Relaxed structures: R-3m Y2C(0001) on P63/mmc V2GaC(0001)

9 cells of Y2C(0001) on 13 of V2GaC(0001), with [2-1-10] along [7-5-20]; the film is strained by −3.1% and −3.1% in the plane and +1.7% along its normal. The learned potential PET-MAD placed the film on the substrate, for up to three pairs of terminations. DFT then relaxed up to 6 Å on each side of the interface, with the rest of the substrate held and the rest of the film rigid, and the same atoms of each slab alone.

The interface (44 C, 26 Ga, 52 V and 36 Y atoms), relaxed in r2SCAN+rVV10:
158
Lattice="-2.912 10.0876 0 -7.2801 -7.5657 0 0 0 35.84" pbc="T T F"
Ga -7.279 -5.879 6.659
Ga -5.823 -3.357 6.659
Ga -7.279 -0.835 6.659
Ga -4.367 -0.835 6.659
Ga -1.455 -0.835 6.659
Ga -8.735 1.686 6.659
Ga -5.823 1.686 6.659
Ga -2.911 1.686 6.659
Ga -7.279 4.208 6.659
Ga -4.367 4.208 6.659
Ga -1.455 4.208 6.659
Ga -5.823 6.73 6.659
Ga -2.911 6.73 6.659
V -7.28 -4.201 8.744
V -4.368 -4.201 8.744
V -8.736 -1.679 8.744
V -5.824 -1.679 8.744
V -2.912 -1.679 8.744
V -7.28 0.843 8.744
V -4.368 0.843 8.744
V -1.456 0.843 8.744
V -8.736 3.365 8.744
V -5.824 3.365 8.744
V -2.912 3.365 8.744
V -4.368 5.887 8.744
V -2.912 8.409 8.744
C -5.826 -5.041 9.845
C -7.282 -2.519 9.845
C -4.37 -2.519 9.845
C -8.738 0.003 9.845
C -5.826 0.003 9.845
C -2.914 0.003 9.845
C -0.002 0.003 9.845
C -7.282 2.525 9.845
C -4.37 2.525 9.845
C -1.458 2.525 9.845
C -5.826 5.047 9.845
C -2.914 5.047 9.845
C -4.37 7.569 9.845
V -7.281 -5.882 10.947
V -5.825 -3.36 10.947
V -7.281 -0.838 10.947
V -4.369 -0.838 10.947
V -1.457 -0.838 10.947
V -8.737 1.684 10.947
V -5.825 1.684 10.947
V -2.913 1.684 10.947
V -7.281 4.206 10.947
V -4.369 4.206 10.947
V -1.457 4.206 10.947
V -5.825 6.728 10.947
V -2.913 6.728 10.947
Ga -7.28 -4.199 13.034
Ga -4.37 -4.202 13.035
Ga -8.739 -1.675 13.034
Ga -5.828 -1.682 13.033
Ga -2.909 -1.685 13.032
Ga -7.289 0.841 13.033
Ga -4.372 0.838 13.027
Ga -1.449 0.838 13.029
Ga -8.739 3.361 13.035
Ga -5.833 3.367 13.03
Ga -2.91 3.371 13.027
Ga -4.368 5.892 13.033
Ga -2.911 8.408 13.034
V -7.273 -5.877 15.128
V -5.823 -3.36 15.129
V -7.284 -0.84 15.13
V -4.36 -0.844 15.116
V -1.441 -0.839 15.127
V -8.739 1.676 15.137
V -5.831 1.676 15.111
V -2.907 1.688 15.103
V -7.285 4.203 15.128
V -4.374 4.216 15.113
V -1.459 4.219 15.123
V -5.821 6.732 15.13
V -2.912 6.739 15.137
C -4.352 -2.52 16.249
C -5.808 -0.01 16.234
C -2.89 0.009 16.223
C -7.286 2.498 16.243
C -4.372 2.517 16.211
C -1.464 2.544 16.232
C -5.833 5.031 16.244
C -2.928 5.057 16.24
C -5.828 -5.042 16.256
C -7.285 -2.511 16.252
C -8.74 0 16.267
C -10.187 2.526 16.257
C -4.356 7.57 16.258
V -7.299 -4.187 17.312
V -4.365 -4.207 17.317
V -8.761 -1.684 17.335
V -5.804 -1.693 17.306
V -2.877 -1.655 17.314
V -7.254 0.796 17.323
V -4.337 0.834 17.277
V -1.446 0.881 17.295
V -5.831 3.319 17.29
V -8.722 3.352 17.323
V -2.95 3.372 17.286
V -4.4 5.877 17.32
V -2.908 8.419 17.363
Y -6.228 -5.072 20.164
Y -3.806 -2.549 20.171
Y -7.199 -1.712 20.171
Y -1.374 -0.031 20.178
Y -4.776 0.814 20.2
Y -8.179 1.654 20.166
Y -2.338 3.337 20.195
Y -5.747 4.183 20.184
Y -3.316 6.696 20.166
C -5.734 -3.103 21.584
C -3.311 -0.596 21.585
C -6.712 0.26 21.581
C -0.895 1.947 21.585
C -4.29 2.777 21.589
C -7.706 3.618 21.579
C -1.85 5.306 21.581
C -5.258 6.121 21.581
C -2.839 8.657 21.577
Y -7.674 -3.669 22.909
Y -5.264 -1.146 22.91
Y -8.656 -0.3 22.906
Y -2.831 1.372 22.909
Y -6.235 2.229 22.906
Y -9.628 3.058 22.907
Y -3.795 4.741 22.91
Y -7.199 5.582 22.909
Y -4.776 8.094 22.907
Y -5.731 -2.986 26.33
Y -3.305 -0.464 26.33
Y -6.702 0.377 26.33
Y -0.878 2.058 26.33
Y -4.275 2.899 26.33
Y -7.673 3.739 26.33
Y -1.849 5.42 26.33
Y -5.246 6.261 26.33
Y -2.819 8.783 26.33
C -6.705 -6.912 27.726
C -4.279 -4.39 27.726
C -7.676 -3.549 27.726
C -1.852 -1.868 27.726
C -5.249 -1.027 27.726
C -8.646 -0.187 27.726
C -2.822 1.495 27.726
C -6.22 2.335 27.726
C -3.793 4.857 27.726
Y -6.218 -4.949 29.07
Y -3.791 -2.428 29.07
Y -7.188 -1.587 29.07
Y -1.364 0.094 29.07
Y -4.762 0.935 29.07
Y -8.159 1.776 29.07
Y -2.335 3.457 29.07
Y -5.732 4.297 29.07
Y -3.306 6.819 29.07

The strained slab of R-3m Y2C(0001) alone (18 C and 36 Y atoms), relaxed in r2SCAN+rVV10:
54
Lattice="-2.912 10.0876 0 -7.2801 -7.5657 0 0 0 22.4" pbc="T T F"
Y -6.236 -5.086 6.849
Y -3.809 -2.564 6.849
Y -7.207 -1.723 6.849
Y -1.383 -0.042 6.849
Y -4.78 0.799 6.849
Y -8.177 1.64 6.849
Y -2.353 3.321 6.849
Y -5.751 4.161 6.849
Y -3.324 6.683 6.849
C -5.749 -3.118 8.135
C -3.323 -0.597 8.135
C -6.72 0.244 8.135
C -0.896 1.925 8.135
C -4.293 2.766 8.135
C -7.691 3.607 8.135
C -1.867 5.288 8.135
C -5.264 6.129 8.135
C -2.837 8.65 8.135
Y -7.691 -3.681 9.569
Y -5.265 -1.159 9.569
Y -8.662 -0.318 9.569
Y -2.838 1.363 9.569
Y -6.235 2.204 9.569
Y -9.633 3.044 9.569
Y -3.808 4.726 9.569
Y -7.206 5.566 9.569
Y -4.779 8.088 9.569
Y -5.766 -3.077 12.945
Y -3.339 -0.555 12.945
Y -6.736 0.285 12.945
Y -0.912 1.967 12.945
Y -4.31 2.807 12.945
Y -7.707 3.648 12.945
Y -1.883 5.329 12.945
Y -5.28 6.17 12.945
Y -2.854 8.692 12.945
C -6.739 -7.003 14.341
C -4.313 -4.481 14.341
C -7.71 -3.641 14.341
C -1.886 -1.959 14.341
C -5.284 -1.119 14.341
C -8.681 -0.278 14.341
C -2.857 1.403 14.341
C -6.254 2.244 14.341
C -3.828 4.766 14.341
Y -6.252 -5.041 15.686
Y -3.825 -2.519 15.686
Y -7.223 -1.678 15.686
Y -1.399 0.003 15.686
Y -4.796 0.844 15.686
Y -8.194 1.684 15.686
Y -2.369 3.365 15.686
Y -5.767 4.206 15.686
Y -3.34 6.728 15.686

The interface (44 C, 26 Ga, 52 V and 36 Y atoms), relaxed in r2SCAN+rVV10:
158
Lattice="-2.912 10.0876 0 -7.2801 -7.5657 0 0 0 35.84" pbc="T T F"
V -7.281 -5.886 6.769
V -5.825 -3.364 6.769
V -7.281 -0.842 6.769
V -4.369 -0.842 6.769
V -1.457 -0.842 6.769
V -8.737 1.68 6.769
V -5.825 1.68 6.769
V -2.913 1.68 6.769
V -7.281 4.202 6.769
V -4.369 4.202 6.769
V -1.457 4.202 6.769
V -5.825 6.724 6.769
V -2.913 6.724 6.769
C -5.823 -5.044 7.811
C -7.279 -2.522 7.811
C -4.367 -2.522 7.811
C -8.736 0 7.811
C -5.823 0 7.811
C -2.911 0 7.811
C 0.001 0 7.811
C -7.279 2.522 7.811
C -4.367 2.522 7.811
C -1.455 2.522 7.811
C -5.823 5.044 7.811
C -2.911 5.044 7.811
C -4.367 7.565 7.811
V -7.278 -4.203 8.912
V -4.366 -4.203 8.912
V -8.734 -1.681 8.912
V -5.822 -1.681 8.912
V -2.91 -1.681 8.912
V -7.278 0.84 8.912
V -4.366 0.84 8.912
V -1.454 0.841 8.912
V -8.734 3.362 8.912
V -5.822 3.362 8.912
V -2.91 3.362 8.912
V -4.366 5.884 8.912
V -2.91 8.406 8.912
Ga -7.28 -5.884 11.011
Ga -5.824 -3.363 11.011
Ga -7.28 -0.841 11.011
Ga -4.368 -0.841 11.011
Ga -1.456 -0.841 11.011
Ga -8.736 1.681 11.011
Ga -5.824 1.681 11.011
Ga -2.912 1.681 11.011
Ga -7.28 4.203 11.011
Ga -4.368 4.203 11.011
Ga -1.456 4.203 11.011
Ga -5.824 6.725 11.011
Ga -2.912 6.725 11.011
V -7.277 -4.209 13.103
V -4.371 -4.19 13.131
V -8.744 -1.708 13.081
V -5.793 -1.693 13.091
V -2.891 -1.69 13.128
V -7.274 0.837 13.058
V -4.339 0.837 13.08
V -1.454 0.838 13.101
V -8.745 3.382 13.078
V -5.828 3.385 13.089
V -2.906 3.356 13.101
V -4.375 5.865 13.124
V -2.93 8.385 13.085
C -5.85 -5.018 14.232
C -7.268 -2.527 14.174
C -8.735 -0.029 14.162
C -5.792 0.012 14.168
C -2.873 0.008 14.227
C -0.011 -0.004 14.169
C -7.303 2.54 14.162
C -4.361 2.531 14.174
C -1.455 2.521 14.219
C -2.917 5.005 14.225
C -4.355 -2.504 14.26
C -5.842 5.039 14.256
C -4.353 7.544 14.252
V -7.246 -0.84 15.217
V -8.754 1.661 15.206
V -5.834 1.714 15.213
V -7.295 -5.911 15.306
V -4.336 -0.79 15.313
V -1.407 -0.847 15.348
V -2.925 1.701 15.306
V -7.338 4.202 15.315
V -4.384 4.165 15.345
V -1.424 4.205 15.303
V -2.881 6.674 15.303
V -5.846 -3.318 15.354
V -5.818 6.72 15.351
Ga -7.295 0.857 17.095
Ga -7.103 -4.388 17.495
Ga -4.412 -4.068 17.526
Ga -8.183 -1.816 17.477
Ga -2.76 -1.733 17.521
Ga -5.557 -1.26 17.502
Ga -1.706 0.754 17.508
Ga -4.522 1.336 17.485
Ga -9.118 2.977 17.475
Ga -6.299 3.394 17.5
Ga -2.819 3.584 17.504
Ga -4.435 5.768 17.52
Ga -2.682 7.964 17.474
Y -6.281 -2.636 20.024
Y -3.825 -0.098 20.015
Y -7.231 0.788 19.961
Y -1.419 2.476 20.046
Y -4.75 3.35 20.025
Y -8.174 4.216 20.017
Y -2.458 5.851 20.014
Y -3.423 9.253 20.026
Y -5.792 6.687 20.119
C -7.234 -6.471 21.448
C -5.789 -0.626 21.409
C -9.2 0.251 21.398
C -6.737 2.768 21.4
C -4.814 -3.965 21.507
C -8.235 -3.129 21.45
C -2.391 -1.449 21.502
C -3.349 1.905 21.451
C -4.337 5.286 21.504
Y -7.74 -1.148 22.705
Y -5.305 1.349 22.706
Y -8.679 2.206 22.703
Y -6.77 -4.519 22.768
Y -4.351 -1.987 22.789
Y -1.896 0.534 22.766
Y -2.871 3.875 22.767
Y -6.271 4.701 22.788
Y -3.821 7.262 22.785
Y -7.213 -6.337 26.232
Y -4.786 -3.815 26.232
Y -8.183 -2.975 26.232
Y -2.359 -1.293 26.232
Y -5.757 -0.453 26.232
Y -9.154 0.388 26.232
Y -3.33 2.069 26.232
Y -6.727 2.91 26.232
Y -4.301 5.432 26.232
C -6.731 -4.379 27.627
C -4.304 -1.857 27.627
C -7.701 -1.016 27.627
C -1.877 0.665 27.627
C -5.275 1.506 27.627
C -8.672 2.346 27.627
C -2.848 4.028 27.627
C -6.245 4.868 27.627
C -3.819 7.39 27.627
Y -6.243 -2.416 28.972
Y -3.817 0.106 28.972
Y -7.214 0.946 28.972
Y -1.39 2.627 28.972
Y -4.787 3.468 28.972
Y -8.184 4.309 28.972
Y -2.361 5.99 28.972
Y -5.758 6.831 28.972
Y -3.331 9.353 28.972
